Relaxed crystal structures

Li4CoN2 (Pmm2), relaxed in r2SCAN:
{"group": "Pmm2", "cell": {"a": 3.632, "b": 3.58, "c": 6.405}, "sites": [["N", "1a", 0, 0, 0], ["N", "1c", 0.5, 0, 0.5421], ["Co", "1b", 0, 0.5, 0.0022], ["Li", "1d", 0.5, 0.5, 0.5033], ["Li", "1a", 0, 0, 0.3239], ["Li", "1a", 0, 0, 0.6618], ["Li", "1c", 0.5, 0, 0.8652]]}

Li5CoN2 (Pmmm), relaxed in r2SCAN:
{"group": "Pmmm", "cell": {"a": 3.674, "b": 3.611, "c": 6.389}, "sites": [["N", "1a", 0, 0, 0], ["N", "1d", 0.5, 0, 0.5], ["Co", "1e", 0, 0.5, 0], ["Li", "1h", 0.5, 0.5, 0.5], ["Li", "2q", 0, 0, 0.3402], ["Li", "2s", 0.5, 0, 0.1739]]}

Li5CoN3 (C2/m), relaxed in r2SCAN:
{"group": "C2/m", "cell": {"a": 5.815, "b": 10, "c": 5.835, "beta": 108.09}, "sites": [["Co", "4i", 0.1281, 0, 0.871], ["N", "4i", 0.221, 0, 0.2182], ["N", "8j", 0.2387, 0.1539, 0.7559], ["Li", "4i", 0.3816, 0, 0.6246], ["Li", "8j", 0.1183, 0.3276, 0.8744], ["Li", "8j", 0.3695, 0.3308, 0.6207]]}

Li5CoN3 (C2/m), no spin, relaxed in r2SCAN:
{"group": "C2/m", "cell": {"a": 5.843, "b": 9.742, "c": 5.844, "beta": 107.24}, "sites": [["Co", "4i", 0.1273, 0, 0.8723], ["N", "4i", 0.2125, 0, 0.2082], ["N", "8j", 0.2397, 0.1515, 0.7566], ["Li", "4i", 0.3828, 0, 0.6267], ["Li", "8j", 0.1192, 0.329, 0.8794], ["Li", "8j", 0.3746, 0.3305, 0.6223]]}

Li11Co2N7 (P1), relaxed in r2SCAN:
{"group": "P1", "cell": {"a": 4.827, "b": 5.792, "c": 7.346, "alpha": 97.61, "beta": 91.73, "gamma": 114}, "sites": [["Li", "1a", 0, 0, 0], ["Li", "1a", 0.0015, 0.8334, 0.4179], ["Li", "1a", 0.212, 0.3246, 0.3369], ["Li", "1a", 0.2567, 0.1771, 0.6519], ["Li", "1a", 0.3181, 0.4766, 0.0288], ["Li", "1a", 0.417, 0.6536, 0.7507], ["Li", "1a", 0.4887, 0.7832, 0.4723], ["Li", "1a", 0.4949, 0.9131, 0.1793], ["Li", "1a", 0.588, 0.1013, 0.9092], ["Li", "1a", 0.7569, 0.2075, 0.6271], ["Li", "1a", 0.8527, 0.5416, 0.0551], ["Co", "1a", 0.7284, 0.3633, 0.3391], ["Co", "1a", 0.9171, 0.6608, 0.7417], ["N", "1a", 0.034, 0.5261, 0.5329], ["N", "1a", 0.2063, 0.774, 0.9326], ["N", "1a", 0.4267, 0.1029, 0.4124], ["N", "1a", 0.5987, 0.4213, 0.8163], ["N", "1a", 0.6127, 0.5904, 0.2666], ["N", "1a", 0.8304, 0.92, 0.701], ["N", "1a", 0.8716, 0.2369, 0.1493]]}

Li11Co2N7 (C2), no spin, relaxed in r2SCAN:
{"group": "C2", "cell": {"a": 10.714, "b": 4.884, "c": 7.367, "beta": 101.46}, "sites": [["Co", "4c", 0.0797, 0.25, 0.1967], ["N", "2a", 0, 0.0412, 0], ["N", "4c", 0.1519, 0.0457, 0.392], ["N", "4c", 0.2069, 0.4359, 0.1279], ["N", "4c", 0.9819, 0.4789, 0.2835], ["Li", "4c", 0.108, 0.7466, 0.2203], ["Li", "4c", 0.1561, 0.2027, 0.8946], ["Li", "4c", 0.1365, 0.69, 0.9089], ["Li", "4c", 0.2796, 0.3459, 0.3869], ["Li", "4c", 0.3849, 0.8598, 0.462], ["Li", "2b", 0, 0.8428, 0.5]]}

Li2CoSi2N5 (Cmc21), relaxed in r2SCAN:
{"group": "Cmc2_1", "cell": {"a": 15.377, "b": 5.382, "c": 4.801}, "sites": [["Co", "4a", 0, 0.338, 0], ["Li", "8b", 0.1003, 0.8433, -0.0199], ["Si", "8b", 0.2009, 0.3358, -0.0158], ["N", "4a", 0, 0.3774, 0.3477], ["N", "8b", 0.1033, 0.791, 0.4044], ["N", "8b", 0.2192, 0.3654, 0.3444]]}

Li11Co2N7 (P1), relaxed in r2SCAN:
{"group": "P1", "cell": {"a": 5.725, "b": 5.727, "c": 5.86, "alpha": 96.66, "beta": 96.43, "gamma": 96.73}, "sites": [["Co", "1a", 0.242, 0.242, 0.242], ["Co", "1a", 0.6883, 0.6811, 0.6943], ["N", "1a", 0.0416, 0.0485, 0.0345], ["N", "1a", 0.2458, 0.1284, 0.5137], ["N", "1a", 0.538, 0.2615, 0.1693], ["N", "1a", 0.1503, 0.5334, 0.2614], ["N", "1a", 0.7118, 0.8238, 0.4555], ["N", "1a", 0.4521, 0.7338, 0.8341], ["N", "1a", 0.8533, 0.4547, 0.712], ["Li", "1a", 0.0196, 0.8677, 0.3186], ["Li", "1a", 0.3574, 0.0881, 0.8607], ["Li", "1a", 0.8609, 0.3382, 0.0146], ["Li", "1a", 0.9616, 0.0889, 0.6875], ["Li", "1a", 0.6837, 0.9676, 0.1091], ["Li", "1a", 0.1144, 0.7113, 0.9535], ["Li", "1a", 0.2083, 0.4609, 0.6189], ["Li", "1a", 0.5913, 0.1903, 0.5028], ["Li", "1a", 0.4699, 0.5792, 0.1304], ["Li", "1a", 0.8311, 0.4868, 0.3735], ["Li", "1a", 0.3642, 0.8105, 0.483]]}
